Relaxed structures: P42/mnm TiO2(110) on R-3m Th3N4(0001)

4 cells of TiO2(110) on 6 of Th3N4(0001), with [1-10] along [10-10]; the film is strained by +3.4% and −1.8% in the plane and +0.7% along its normal. The learned potential PET-MAD placed the film on the substrate, for up to three pairs of terminations. DFT then relaxed up to 6 Å on each side of the interface, with the rest of the substrate held and the rest of the film rigid, and the same atoms of each slab alone.

The interface (48 N, 96 O, 36 Th and 48 Ti atoms), relaxed in r2SCAN+rVV10:
228
Lattice="0 6.7065 0 -11.616 0 0 0 0 50.4" pbc="T T F"
N -9.697 1.102 7.082
N -5.825 1.102 7.082
N -1.953 1.102 7.082
N -7.761 4.456 7.082
N -3.889 4.456 7.082
N -0.017 4.456 7.082
Th -7.761 2.219 7.653
Th -3.889 2.219 7.653
Th -0.017 2.219 7.653
Th -9.697 5.572 7.653
Th -5.825 5.572 7.653
Th -1.953 5.572 7.653
N -9.675 3.352 9.476
N -5.803 3.352 9.476
N -1.931 3.352 9.476
N -11.611 6.705 9.476
N -7.739 6.705 9.476
N -3.867 6.705 9.476
Th -9.694 1.105 10.685
Th -5.823 1.105 10.685
Th -1.951 1.105 10.685
Th -7.758 4.458 10.685
Th -3.887 4.458 10.685
Th -0.015 4.458 10.685
N -7.744 2.236 11.869
N -3.872 2.236 11.869
N 0 2.236 11.869
N -9.68 5.589 11.869
N -5.808 5.589 11.869
N -1.936 5.589 11.869
Th -7.744 0 13.713
Th -3.872 0 13.713
Th 0 0 13.713
Th -9.68 3.353 13.713
Th -5.808 3.353 13.713
Th -1.936 3.353 13.713
N -9.68 1.118 14.288
N -5.808 1.118 14.288
N -1.936 1.118 14.288
N -7.744 4.471 14.288
N -3.872 4.471 14.288
N 0 4.471 14.288
N -7.744 0 16.164
N -3.872 0 16.164
N 0 0 16.164
N -9.68 3.353 16.164
N -5.808 3.353 16.164
N -1.936 3.353 16.164
Th -9.68 1.118 16.74
Th -5.808 1.118 16.74
Th -1.936 1.118 16.74
Th -7.744 4.471 16.74
Th -3.872 4.471 16.74
Th 0 4.471 16.74
N -7.744 2.236 18.583
N -3.872 2.236 18.583
N 0 2.236 18.583
N -9.68 5.589 18.583
N -5.808 5.589 18.583
N -1.936 5.589 18.583
Th -7.718 6.682 19.733
Th -3.895 6.658 19.7
Th -0.034 0.024 19.796
Th -9.643 3.407 19.796
Th -5.777 3.419 19.797
Th -2.002 3.382 19.808
N -3.854 4.584 20.857
N -5.799 0.662 21.111
N -2.118 0.686 21.057
N -7.778 4.762 21.077
N -9.516 0.696 21.209
N -11.599 5.166 21.409
N -1.826 3.21 22.145
N -9.751 3.251 22.072
N -5.803 3.208 22.154
Th -3.842 2.203 22.657
Th -7.747 2.25 22.695
Th -5.814 5.484 22.745
Th -9.627 5.563 22.651
Th -2 5.563 22.685
Th -11.6 2.442 23.145
N -4.018 0.107 23.628
N -7.525 0.129 23.672
N -0.652 0.3 23.901
O -7.253 3.936 24.43
O -4.142 3.912 24.399
O -10.14 4.013 24.618
O -1.175 3.996 24.626
Ti -4.164 0.287 25.436
Ti -7.194 0.355 25.447
O -5.695 1.789 25.417
O -8.626 1.84 25.497
O -2.749 1.829 25.461
O -5.707 5.829 25.543
Ti -1.231 0.512 25.625
O -11.405 1.911 25.733
O -2.658 5.862 25.743
Ti -5.678 3.643 25.756
Ti -2.751 3.768 25.765
Ti -8.602 3.953 25.802
O -8.721 5.921 25.866
Ti -11.473 4.133 26.064
O -11.358 5.974 26.134
Ti -10.01 0.704 26.17
O -7.095 3.793 27.014
O -4.253 3.794 26.995
O -1.382 3.803 27.134
O -9.957 3.779 27.154
O -7.135 0.546 27.805
O -4.215 0.569 27.751
O -1.295 0.612 27.834
O -9.984 0.746 27.915
Ti -5.654 0.619 28.952
Ti -2.805 0.68 28.993
O -11.473 5.202 29.041
O -5.669 5.194 29.027
O -2.773 5.198 29.043
O -11.492 2.621 29.132
O -8.532 2.615 29.136
O -5.663 2.6 29.061
O -2.785 2.611 29.09
Ti -10.004 3.751 29.132
Ti -7.092 3.834 29.083
Ti -1.315 3.881 29.116
Ti -4.208 4.025 29.083
O -8.565 5.188 29.058
Ti -11.553 0.41 29.153
Ti -8.489 0.359 29.159
O -10.019 0.552 30.354
O -7.115 0.552 30.354
O -4.211 0.552 30.354
O -1.307 0.552 30.354
O -10.019 3.905 31.074
O -7.115 3.905 31.074
O -4.211 3.905 31.074
O -1.307 3.905 31.074
Ti -10.018 0.552 32.348
Ti -7.114 0.552 32.348
Ti -4.21 0.552 32.348
Ti -1.306 0.552 32.348
O -11.471 1.857 32.348
O -8.567 1.857 32.348
O -5.663 1.857 32.348
O -2.759 1.857 32.348
Ti -11.471 3.905 32.348
Ti -8.567 3.905 32.348
Ti -5.663 3.905 32.348
Ti -2.759 3.905 32.348
O -11.471 5.953 32.348
O -8.567 5.953 32.348
O -5.663 5.953 32.348
O -2.759 5.953 32.348
O -10.019 3.905 33.621
O -7.115 3.905 33.621
O -4.211 3.905 33.621
O -1.307 3.905 33.621
O -10.019 0.552 34.342
O -7.115 0.552 34.342
O -4.211 0.552 34.342
O -1.307 0.552 34.342
Ti -11.471 0.552 35.615
Ti -8.567 0.552 35.615
Ti -5.663 0.552 35.615
Ti -2.759 0.552 35.615
O -11.471 2.6 35.615
O -8.567 2.6 35.615
O -5.663 2.6 35.615
O -2.759 2.6 35.615
Ti -10.018 3.905 35.615
Ti -7.114 3.905 35.615
Ti -4.21 3.905 35.615
Ti -1.306 3.905 35.615
O -11.471 5.21 35.615
O -8.567 5.21 35.615
O -5.663 5.21 35.615
O -2.759 5.21 35.615
O -10.019 0.552 36.889
O -7.115 0.552 36.889
O -4.211 0.552 36.889
O -1.307 0.552 36.889
O -10.019 3.905 37.609
O -7.115 3.905 37.609
O -4.211 3.905 37.609
O -1.307 3.905 37.609
Ti -11.471 3.909 38.802
Ti -8.567 3.909 38.802
Ti -5.663 3.909 38.802
Ti -2.759 3.909 38.802
O -11.472 1.888 38.889
O -8.568 1.888 38.889
O -5.664 1.888 38.889
O -2.76 1.888 38.889
O -11.473 5.92 38.888
O -8.569 5.92 38.888
O -5.665 5.92 38.888
O -2.761 5.92 38.888
Ti -9.994 0.554 38.99
Ti -7.09 0.554 38.99
Ti -4.186 0.554 38.99
Ti -1.282 0.554 38.99
O -10.019 3.905 40.149
O -7.115 3.905 40.149
O -4.211 3.905 40.149
O -1.307 3.905 40.149
O -10.017 0.553 40.861
O -7.113 0.553 40.861
O -4.209 0.553 40.861
O -1.305 0.553 40.861
Ti -10.014 3.906 41.969
Ti -7.11 3.906 41.969
Ti -4.206 3.906 41.969
Ti -1.302 3.906 41.969
Ti -11.456 0.56 42.315
Ti -8.552 0.56 42.315
Ti -5.648 0.56 42.315
Ti -2.744 0.56 42.315
O -11.467 2.654 42.282
O -8.563 2.654 42.282
O -5.659 2.654 42.282
O -2.755 2.654 42.282
O -11.466 5.149 42.279
O -8.562 5.149 42.279
O -5.658 5.149 42.279
O -2.754 5.149 42.279
O -10.01 0.548 43.401
O -7.106 0.548 43.401
O -4.202 0.548 43.401
O -1.298 0.548 43.401

The strained slab of P42/mnm TiO2(110) alone (96 O and 48 Ti atoms), relaxed in r2SCAN+rVV10:
144
Lattice="0 6.7065 0 -11.616 0 0 0 0 32" pbc="T T F"
O -10.045 3.917 6.591
O -7.141 3.918 6.591
O -4.237 3.918 6.591
O -1.333 3.918 6.591
O -11.497 1.812 7.695
O -8.593 1.812 7.695
O -5.689 1.812 7.695
O -2.785 1.812 7.695
Ti -11.497 3.921 7.676
Ti -8.593 3.912 7.676
Ti -5.689 3.91 7.676
Ti -2.785 3.917 7.676
O -11.497 6.02 7.705
O -8.593 6.02 7.706
O -5.689 6.02 7.706
O -2.784 6.02 7.705
Ti -10.045 0.565 8.006
Ti -7.141 0.56 8.006
Ti -4.237 0.563 8.006
Ti -1.333 0.567 8.006
O -10.044 3.92 9.134
O -7.14 3.92 9.134
O -4.236 3.92 9.134
O -1.332 3.921 9.134
O -10.045 0.587 9.827
O -7.141 0.586 9.827
O -4.237 0.586 9.827
O -1.333 0.587 9.827
Ti -10.044 4.054 10.999
Ti -7.14 4.054 10.999
Ti -4.236 4.054 10.999
Ti -1.332 4.054 10.999
O -11.496 2.602 11.112
O -8.592 2.601 11.112
O -5.689 2.601 11.112
O -2.785 2.602 11.112
O -11.497 5.249 11.091
O -8.592 5.249 11.092
O -5.689 5.249 11.091
O -2.785 5.249 11.092
Ti -11.496 0.773 11.174
Ti -8.592 0.773 11.175
Ti -5.688 0.773 11.175
Ti -2.784 0.773 11.175
O -10.045 0.578 12.366
O -7.141 0.578 12.366
O -4.237 0.578 12.366
O -1.333 0.578 12.366
O -10.045 3.931 13.086
O -7.141 3.931 13.086
O -4.237 3.931 13.086
O -1.333 3.931 13.086
Ti -10.045 0.578 14.36
Ti -7.14 0.578 14.36
Ti -4.236 0.578 14.36
Ti -1.332 0.578 14.36
O -11.497 1.882 14.36
O -8.593 1.882 14.36
O -5.689 1.882 14.36
O -2.785 1.882 14.36
Ti -11.497 3.931 14.36
Ti -8.593 3.931 14.36
Ti -5.689 3.931 14.36
Ti -2.785 3.931 14.36
O -11.497 5.979 14.359
O -8.593 5.979 14.359
O -5.689 5.979 14.359
O -2.785 5.979 14.359
O -10.045 3.931 15.633
O -7.141 3.931 15.633
O -4.237 3.931 15.633
O -1.333 3.931 15.633
O -10.045 0.578 16.354
O -7.141 0.578 16.354
O -4.237 0.578 16.354
O -1.333 0.578 16.354
Ti -11.497 0.577 17.627
Ti -8.593 0.577 17.627
Ti -5.689 0.577 17.627
Ti -2.785 0.577 17.627
O -11.497 2.626 17.627
O -8.593 2.626 17.627
O -5.689 2.626 17.627
O -2.785 2.626 17.627
Ti -10.045 3.931 17.627
Ti -7.14 3.931 17.627
Ti -4.236 3.931 17.627
Ti -1.332 3.931 17.627
O -11.497 5.236 17.627
O -8.593 5.236 17.627
O -5.689 5.236 17.627
O -2.785 5.236 17.627
O -10.045 0.578 18.901
O -7.141 0.578 18.901
O -4.237 0.578 18.901
O -1.333 0.578 18.901
O -10.045 3.931 19.621
O -7.141 3.931 19.621
O -4.237 3.931 19.621
O -1.333 3.931 19.621
Ti -11.497 3.935 20.814
Ti -8.593 3.935 20.814
Ti -5.689 3.935 20.814
Ti -2.785 3.935 20.814
O -11.498 1.914 20.901
O -8.594 1.914 20.901
O -5.69 1.914 20.901
O -2.786 1.914 20.901
O -11.499 5.945 20.9
O -8.595 5.945 20.9
O -5.691 5.945 20.9
O -2.787 5.945 20.9
Ti -10.02 0.58 21.002
Ti -7.116 0.58 21.002
Ti -4.212 0.58 21.002
Ti -1.308 0.58 21.002
O -10.045 3.931 22.161
O -7.141 3.931 22.161
O -4.237 3.931 22.161
O -1.333 3.931 22.161
O -10.043 0.579 22.873
O -7.139 0.579 22.873
O -4.235 0.579 22.873
O -1.331 0.579 22.873
Ti -10.04 3.932 23.981
Ti -7.136 3.932 23.981
Ti -4.232 3.932 23.981
Ti -1.328 3.932 23.981
Ti -11.482 0.585 24.327
Ti -8.578 0.585 24.327
Ti -5.674 0.585 24.327
Ti -2.77 0.585 24.327
O -11.493 2.679 24.293
O -8.589 2.679 24.293
O -5.685 2.679 24.293
O -2.781 2.679 24.293
O -11.492 5.175 24.291
O -8.588 5.175 24.291
O -5.684 5.175 24.291
O -2.78 5.175 24.291
O -10.036 0.574 25.412
O -7.132 0.574 25.412
O -4.228 0.574 25.412
O -1.324 0.574 25.412
